Relaxed surfaces of Li6Ca3Sn5 (Immm)

Miller indices refer to the conventional cell with roughly a = 4.7 Å, b = 10.0 Å, c = 13.7 Å. A slab's termination, or an adsorbate's site, needn't be the most stable one. Unless it was free, the lattice is the bulk crystal's, which may come from another functional.

A (001) slab with CaLi8Sn5 beyond the crystal's formula (4 Ca, 14 Li and 10 Sn atoms), relaxed in r2SCAN:
28
Lattice="4.7025 0 0 0 10.065 0 0 0 29.7873" pbc="T T F"
Li 2.351 0 8.767
Sn 0 1.438 9.995
Sn 0 8.627 9.995
Li 2.351 3.044 10.058
Li 2.351 7.021 10.058
Li 0 3.65 11.566
Li 0 6.415 11.566
Ca 2.351 0 11.719
Sn 2.351 5.033 12.118
Sn 0 1.474 13.285
Sn 0 8.591 13.285
Li 2.351 2.81 13.633
Li 2.351 7.255 13.633
Ca 0 5.033 14.492
Ca 2.351 0 15.295
Li 0 2.222 16.154
Li 0 7.843 16.154
Sn 2.351 3.559 16.503
Sn 2.351 6.506 16.503
Sn 0 0 17.669
Ca 0 5.033 18.068
Li 2.351 1.383 18.222
Li 2.351 8.682 18.222
Li 0 1.988 19.729
Li 0 8.077 19.729
Sn 2.351 3.594 19.792
Sn 2.351 6.471 19.792
Li 0 5.033 21.02

A (001) slab with CaLi8Sn5 beyond the crystal's formula (10 Ca, 26 Li and 20 Sn atoms), relaxed in r2SCAN:
56
Lattice="4.7025 0 0 0 20.1301 0 0 0 29.7873" pbc="T T F"
Ca 2.351 20.09 7.796
Li 2.351 10.143 8.687
Sn 0 18.4 8.984
Li 2.351 16.757 9.397
Sn 0 11.674 9.48
Li 2.351 13.294 9.533
Sn 0 1.121 9.657
Li 2.351 7.314 10.228
Sn 0 8.931 10.173
Li 2.351 2.488 10.459
Li 0 3.734 11.199
Li 0 16.67 11.331
Ca 2.351 19.364 11.316
Li 0 13.611 11.49
Li 0 6.576 11.62
Ca 2.351 10.798 11.742
Sn 2.351 15.093 11.835
Sn 2.351 5.057 11.997
Sn 0 1.226 12.732
Li 2.351 2.63 13.292
Sn 0 8.955 13.29
Sn 0 18.605 13.458
Li 2.351 7.372 13.618
Li 2.351 17.186 13.624
Sn 0 11.855 13.755
Li 2.351 13.236 14.002
Ca 0 4.829 14.326
Ca 0 15.252 14.462
Ca 2.351 19.976 15.325
Ca 2.351 10.268 15.461
Li 0 1.862 15.786
Sn 2.351 3.242 16.032
Li 0 7.726 16.169
Li 0 18.042 16.163
Sn 2.351 16.623 16.33
Sn 2.351 6.142 16.498
Li 0 12.468 16.496
Sn 2.351 13.872 17.056
Sn 0 10.04 17.791
Sn 0 0.005 17.952
Ca 0 4.299 18.045
Li 2.351 8.521 18.168
Li 2.351 1.486 18.297
Ca 0 15.864 18.472
Li 2.351 18.557 18.456
Li 2.351 11.364 18.589
Li 0 12.61 19.328
Sn 2.351 6.166 19.615
Li 0 7.784 19.559
Sn 2.351 13.976 20.13
Li 0 1.803 20.255
Sn 2.351 3.423 20.307
Li 0 18.471 20.39
Sn 2.351 16.828 20.804
Li 0 4.954 21.1
Ca 0 15.137 21.991

A (001) slab (6 Ca, 12 Li and 10 Sn atoms), relaxed in r2SCAN:
28
Lattice="4.7025 0 0 0 10.065 0 0 0 29.7873" pbc="T T F"
Ca 2.351 0 7.785
Sn 0 1.437 9.372
Sn 0 8.628 9.372
Li 2.351 3.101 9.7
Li 2.351 6.964 9.7
Ca 2.351 0 11.446
Li 0 3.447 11.413
Li 0 6.618 11.413
Sn 2.351 5.033 11.812
Sn 0 1.405 13.373
Sn 0 8.66 13.373
Li 2.351 2.864 13.54
Li 2.351 7.201 13.54
Ca 0 5.033 14.362
Ca 2.351 0 15.425
Li 0 2.169 16.247
Li 0 7.896 16.247
Sn 2.351 3.628 16.414
Sn 2.351 6.437 16.414
Sn 0 0 17.976
Ca 0 5.033 18.341
Li 2.351 1.585 18.374
Li 2.351 8.48 18.374
Li 0 1.931 20.088
Li 0 8.134 20.088
Sn 2.351 3.595 20.415
Sn 2.351 6.47 20.415
Ca 0 5.033 22.002

A (001) slab with CaLi10Sn5 beyond the crystal's formula (4 Ca, 16 Li and 10 Sn atoms), relaxed in r2SCAN:
30
Lattice="4.7025 0 0 0 10.065 0 0 0 29.7873" pbc="T T F"
Li 2.351 0 8.206
Sn 0 1.382 9.313
Sn 0 8.683 9.313
Li 0 5.033 9.516
Li 2.351 2.91 9.599
Li 2.351 7.155 9.599
Ca 2.351 0 11.494
Li 0 3.212 11.482
Sn 2.351 5.033 11.46
Li 0 6.853 11.482
Li 2.351 2.887 13.393
Li 2.351 7.178 13.393
Sn 0 1.395 13.55
Sn 0 8.67 13.55
Ca 0 5.033 14.297
Ca 2.351 0 15.49
Sn 2.351 3.637 16.237
Sn 2.351 6.428 16.237
Li 0 2.146 16.395
Li 0 7.919 16.395
Sn 0 0 18.327
Li 2.351 1.82 18.306
Ca 0 5.033 18.293
Li 2.351 8.245 18.306
Li 0 2.122 20.189
Li 0 7.943 20.189
Li 2.351 0 20.271
Sn 2.351 3.65 20.475
Sn 2.351 6.415 20.475
Li 0 5.033 21.582

A (001) slab with CaLi12Sn5 beyond the crystal's formula (10 Ca, 30 Li and 20 Sn atoms), relaxed in r2SCAN:
60
Lattice="4.7025 0 0 0 20.1301 0 0 0 29.7873" pbc="T T F"
Ca 2.351 20.055 7.768
Li 2.351 10.266 8.541
Sn 0 18.404 8.989
Sn 0 11.786 9.228
Li 2.351 13.229 9.401
Li 2.351 16.944 9.391
Li 0 5.975 9.519
Sn 0 1.17 9.596
Li 0 14.968 9.593
Li 2.351 2.698 10.038
Sn 0 9.089 10.077
Li 2.351 7.739 10.517
Li 0 3.685 11.213
Ca 2.351 19.525 11.323
Sn 2.351 5.216 11.528
Sn 2.351 15.099 11.517
Li 0 16.886 11.471
Ca 2.351 10.935 11.696
Li 0 13.396 11.652
Li 0 6.815 11.872
Sn 0 1.331 12.685
Li 2.351 2.788 13.067
Sn 0 9.093 13.318
Li 2.351 17.165 13.497
Sn 0 18.747 13.566
Li 2.351 7.392 13.677
Li 2.351 13.293 13.766
Sn 0 11.863 13.932
Ca 0 4.7 14.22
Ca 0 15.178 14.468
Ca 2.351 20.05 15.319
Ca 2.351 10.397 15.567
Sn 2.351 3.235 15.855
Li 0 1.805 16.021
Li 0 7.706 16.11
Sn 2.351 16.48 16.221
Li 0 18.063 16.29
Sn 2.351 6.005 16.469
Li 0 12.31 16.721
Sn 2.351 13.767 17.102
Li 2.351 8.282 17.915
Li 2.351 1.702 18.136
Ca 0 4.162 18.091
Sn 0 -0.001 18.271
Sn 0 9.882 18.26
Li 2.351 18.342 18.316
Ca 0 15.703 18.464
Li 2.351 11.412 18.574
Li 0 7.359 19.27
Sn 2.351 6.009 19.711
Li 0 12.399 19.75
Li 2.351 0.129 20.194
Sn 2.351 13.928 20.191
Li 2.351 9.122 20.268
Li 0 1.868 20.386
Li 0 18.283 20.396
Sn 2.351 3.312 20.559
Sn 2.351 16.824 20.798
Li 0 4.831 21.246
Ca 0 15.172 22.019

A (001) slab with CaLi6Sn5 beyond the crystal's formula (4 Ca, 12 Li and 10 Sn atoms), relaxed in r2SCAN:
26
Lattice="4.7025 0 0 0 10.065 0 0 0 25.8769" pbc="T T F"
Li 0 1.961 8.008
Li 0 8.104 8.008
Sn 2.351 3.61 8.114
Sn 2.351 6.455 8.114
Li 2.351 1.38 9.578
Li 2.351 8.685 9.578
Ca 0 5.033 9.661
Sn 0 0 10.132
Sn 2.351 3.566 11.296
Sn 2.351 6.499 11.296
Li 0 2.215 11.715
Li 0 7.85 11.715
Ca 2.351 0 12.536
Ca 0 5.033 13.341
Li 2.351 2.817 14.162
Li 2.351 7.248 14.162
Sn 0 1.466 14.581
Sn 0 8.599 14.581
Sn 2.351 5.033 15.745
Ca 2.351 0 16.216
Li 0 3.653 16.299
Li 0 6.412 16.299
Sn 0 1.422 17.763
Sn 0 8.643 17.763
Li 2.351 3.071 17.869
Li 2.351 6.994 17.869

A (001) slab with Ca2Li10Sn6 beyond the crystal's formula (5 Ca, 16 Li and 11 Sn atoms), relaxed in r2SCAN:
32
Lattice="4.7025 0 0 0 10.065 0 0 0 28.6665" pbc="T T F"
Li 0 3.502 7.542
Li 0 6.563 7.542
Sn 2.351 5.033 8.139
Li 2.351 0 8.369
Sn 0 1.409 9.557
Li 2.351 2.759 9.634
Li 2.351 7.306 9.634
Sn 0 8.656 9.557
Ca 0 5.033 10.476
Ca 2.351 0 11.58
Li 0 2.139 12.434
Li 0 7.926 12.434
Sn 2.351 3.6 12.482
Sn 2.351 6.465 12.482
Sn 0 0 14.333
Li 2.351 1.604 14.333
Ca 0 5.033 14.333
Li 2.351 8.461 14.333
Li 0 2.139 16.232
Sn 2.351 3.6 16.185
Sn 2.351 6.465 16.185
Li 0 7.926 16.232
Ca 2.351 0 17.086
Ca 0 5.033 18.19
Li 2.351 2.759 19.033
Li 2.351 7.306 19.033
Sn 0 1.409 19.11
Sn 0 8.656 19.11
Li 2.351 0 20.298
Sn 2.351 5.033 20.528
Li 0 3.502 21.125
Li 0 6.563 21.125

A (001) slab with Ca2Li10Sn12 beyond the crystal's formula (8 Ca, 22 Li and 22 Sn atoms), relaxed in r2SCAN:
52
Lattice="9.4051 0 0 0 10.065 0 0 0 25.8769" pbc="T T F"
Sn 9.401 8.251 7.563
Li 9.402 1.853 7.869
Li 4.702 2.027 8.037
Li 4.701 8.157 7.971
Sn 2.282 3.602 8.126
Sn 7.12 3.602 8.137
Sn 2.358 6.491 8.114
Sn 7.045 6.496 8.13
Li 2.358 1.344 9.553
Li 7.046 1.343 9.554
Ca 4.702 5.091 9.63
Li 2.363 8.636 9.642
Ca 9.404 5.132 9.686
Li 7.036 8.638 9.664
Sn 0 9.971 10.065
Sn 4.7 10.055 10.129
Sn 7.041 3.543 11.274
Sn 2.363 3.559 11.252
Sn 2.361 6.473 11.354
Sn 7.043 6.456 11.372
Li 0.009 2.203 11.526
Li 4.693 2.212 11.687
Li 4.703 7.845 11.721
Li -0.001 7.833 11.765
Ca 2.371 0.015 12.547
Ca 7.032 0.053 12.545
Ca 0.022 4.979 13.332
Ca 4.683 5.017 13.33
Li 7.055 7.265 14.112
Li 2.361 2.82 14.19
Li 2.351 7.253 14.156
Li 7.045 2.83 14.351
Sn 0.011 8.642 14.505
Sn 4.693 8.625 14.523
Sn 0.013 1.49 14.603
Sn 4.69 1.474 14.625
Sn 2.354 5.042 15.748
Sn 7.054 5.126 15.812
Li 0.017 6.46 16.213
Li 4.691 6.461 16.235
Ca 2.352 10.006 16.247
Ca 7.055 9.966 16.191
Li 0.007 3.689 16.323
Li 4.696 3.689 16.324
Sn 9.339 1.431 17.74
Sn 0.009 8.601 17.747
Sn 4.772 1.43 17.751
Li 2.352 3.006 17.84
Sn 4.695 8.607 17.763
Li 2.352 6.94 17.906
Li 7.057 3.179 18.008
Sn 7.058 6.846 18.314

A (001) slab with CaSn3 beyond the crystal's formula (7 Ca, 12 Li and 13 Sn atoms), relaxed in r2SCAN:
32
Lattice="4.7025 0 0 0 10.065 0 0 0 28.6665" pbc="T T F"
Li 0 6.349 7.345
Sn 0 2.98 7.429
Ca 2.351 0.368 7.799
Sn 2.351 4.724 8.122
Sn 0 8.534 9.235
Li 2.351 7.18 9.435
Sn 0 1.28 9.899
Li 2.351 2.693 10.013
Ca 0 5.019 10.617
Ca 2.351 9.844 11.501
Li 0 7.899 12.373
Li 0 2.141 12.532
Sn 2.351 6.501 12.573
Sn 2.351 3.642 12.651
Sn 0 0 14.333
Li 2.351 1.509 14.302
Ca 0 5.033 14.333
Li 2.351 8.556 14.365
Sn 2.351 6.423 16.015
Sn 2.351 3.564 16.094
Li 0 7.924 16.135
Li 0 2.166 16.294
Ca 2.351 0.221 17.166
Ca 0 5.046 18.05
Li 2.351 7.372 18.654
Sn 0 8.785 18.768
Li 2.351 2.885 19.231
Sn 0 1.531 19.431
Sn 2.351 5.341 20.544
Ca 2.351 9.697 20.867
Sn 0 7.085 21.238
Li 0 3.716 21.321

A (001) slab with Ca2Li8Sn14 beyond the crystal's formula (8 Ca, 20 Li and 24 Sn atoms), relaxed in r2SCAN:
52
Lattice="9.4051 0 0 4.7025 10.065 0 0 0 25.8769" pbc="T T F"
Sn 4.704 1.799 7.585
Sn 4.701 8.266 7.585
Li 9.403 1.89 7.868
Li 9.407 8.175 7.868
Sn 2.361 3.558 8.147
Sn 7.042 3.56 8.142
Sn 7.044 6.507 8.147
Sn 11.768 6.505 8.142
Li 2.35 1.377 9.623
Li 7.054 1.384 9.634
Ca 9.405 5.033 9.592
Li 7.055 8.688 9.623
Li 11.756 8.681 9.634
Ca 4.703 5.033 9.679
Sn 4.704 0.041 10.082
Sn 4.701 10.024 10.082
Sn 2.338 3.576 11.33
Sn 7.064 3.591 11.333
Sn 7.067 6.489 11.33
Sn 11.746 6.474 11.333
Li 4.71 2.227 11.712
Li 9.396 2.203 11.652
Li 4.695 7.838 11.712
Li 9.414 7.863 11.652
Ca 2.351 0 12.542
Ca 7.054 0 12.563
Ca 4.703 5.033 13.335
Ca 9.405 5.033 13.314
Li 2.344 2.805 14.164
Li 7.063 2.83 14.225
Li 11.747 7.235 14.225
Li 7.061 7.26 14.164
Sn 9.395 1.442 14.544
Sn 4.716 1.456 14.547
Sn 4.689 8.609 14.547
Sn 9.415 8.623 14.544
Sn 2.35 4.991 15.795
Sn 7.056 5.074 15.795
Ca 2.351 0 16.198
Li 9.404 3.648 16.243
Li 9.406 6.417 16.243
Ca 7.054 0 16.285
Li 4.704 3.656 16.253
Li 4.701 6.409 16.253
Sn 4.693 1.474 17.73
Sn 9.417 1.472 17.735
Sn 4.712 8.591 17.73
Sn 9.394 8.593 17.735
Li 7.056 3.143 18.009
Li 11.754 6.922 18.009
Sn 2.349 3.233 18.291
Sn 7.056 6.832 18.291
